Relaxed structures: P63/mmc Zr(10-11) on Cmcm HfGe2(001)

3 cells of Zr(10-11) on 2 of HfGe2(001), with [01-1-1] along [100]; the film is strained by +3.0% and −3.6% in the plane and +0.0% along its normal. The learned potential PET-MAD placed the film on the substrate, for up to three pairs of terminations. DFT then relaxed up to 6 Å on each side of the interface, with the rest of the substrate held and the rest of the film rigid, and the same atoms of each slab alone.

The interface (Ge28Hf14Zr30), relaxed in r2SCAN+rVV10:
72
Lattice="-7.5595 0 0 1.8899 -7.4689 0 0 0 38.4" pbc="T T F"
Ge -5.665 -0.53 7.465
Ge -1.885 -0.53 7.465
Ge -3.772 -3.76 7.587
Ge 0.007 -3.76 7.587
Hf -5.669 -5.934 7.813
Hf -1.889 -5.934 7.813
Ge -5.665 -3.693 9.382
Ge -1.885 -3.693 9.382
Hf -3.778 -1.533 9.424
Hf 0.002 -1.533 9.424
Ge -3.779 -6.645 9.598
Ge 0 -6.645 9.598
Hf -5.67 -5.852 11.422
Hf -1.89 -5.852 11.422
Ge -3.777 -3.711 11.369
Ge 0.003 -3.711 11.369
Ge -5.669 -0.94 11.401
Ge -1.889 -0.94 11.401
Ge -3.78 -6.584 13.264
Ge 0 -6.584 13.264
Ge -5.67 -3.73 13.264
Ge -1.89 -3.73 13.264
Hf -3.78 -1.581 13.264
Hf 0 -1.581 13.264
Hf -5.667 -5.886 15.088
Hf -1.892 -5.882 15.088
Ge -5.663 -0.947 15.132
Ge -1.888 -0.939 15.137
Ge -3.78 -3.716 15.2
Ge 0.006 -3.72 15.188
Ge -3.782 -6.644 16.91
Ge -0.001 -6.603 16.902
Hf 0.01 -1.571 17.034
Ge -5.672 -3.699 17.145
Ge -1.881 -3.703 17.146
Hf -3.777 -1.57 17.052
Hf -5.663 -5.975 18.676
Hf -1.894 -5.989 18.685
Ge -5.701 -0.664 19.022
Ge -1.849 -0.651 18.955
Ge -3.725 -3.854 19.168
Ge -0.043 -3.862 19.215
Zr -3.71 -1.292 20.733
Zr -0.061 -1.349 20.904
Zr 0.047 -6.169 21.125
Zr -3.833 -6.203 21.216
Zr -5.618 -3.685 21.181
Zr -1.943 -3.807 21.394
Zr -5.436 -1.197 23.349
Zr -1.672 -6.12 23.523
Zr 0.245 -3.564 23.553
Zr -2.136 -1.509 23.562
Zr 1.623 -6.563 23.745
Zr -4.081 -4.082 23.769
Zr -3.645 -6.472 25.858
Zr -1.755 -3.982 25.858
Zr 0.135 -1.492 25.858
Zr -0.485 -6.953 26.212
Zr -6.154 -4.464 26.212
Zr -4.265 -1.974 26.212
Zr -5.703 -6.854 28.314
Zr -3.814 -4.365 28.314
Zr -1.924 -1.875 28.314
Zr -2.513 -7.317 28.71
Zr -0.623 -4.827 28.71
Zr -6.293 -2.337 28.71
Zr -0.136 -7.268 30.691
Zr -5.806 -4.778 30.691
Zr -3.916 -2.288 30.691
Zr -2.67 -5.189 30.966
Zr -0.78 -2.7 30.966
Zr -6.45 -0.21 30.966

The strained slab of P63/mmc Zr(10-11) alone (Zr30), relaxed in r2SCAN+rVV10:
30
Lattice="-7.5595 0 0 1.8899 -7.4689 0 0 0 23.04" pbc="T T F"
Zr 0.39 -5.664 6.576
Zr -5.28 -3.174 6.576
Zr -3.388 -0.684 6.577
Zr -3.988 -6.082 6.876
Zr -2.099 -3.592 6.879
Zr -0.209 -1.102 6.878
Zr -1.583 -6.049 8.867
Zr 0.307 -3.56 8.867
Zr -5.362 -1.07 8.867
Zr 1.601 -6.509 9.244
Zr -4.07 -4.019 9.245
Zr -2.179 -1.529 9.245
Zr -3.644 -6.394 11.346
Zr -1.754 -3.905 11.346
Zr 0.136 -1.415 11.346
Zr -0.484 -6.876 11.699
Zr -6.154 -4.386 11.699
Zr -4.264 -1.897 11.699
Zr -5.703 -6.777 13.801
Zr -3.813 -4.287 13.801
Zr -1.923 -1.798 13.801
Zr -2.513 -7.239 14.198
Zr -0.623 -4.75 14.198
Zr -6.292 -2.26 14.198
Zr -0.136 -7.19 16.178
Zr -5.805 -4.701 16.178
Zr -3.915 -2.211 16.178
Zr -2.67 -5.112 16.453
Zr -0.78 -2.622 16.453
Zr -6.45 -0.133 16.453
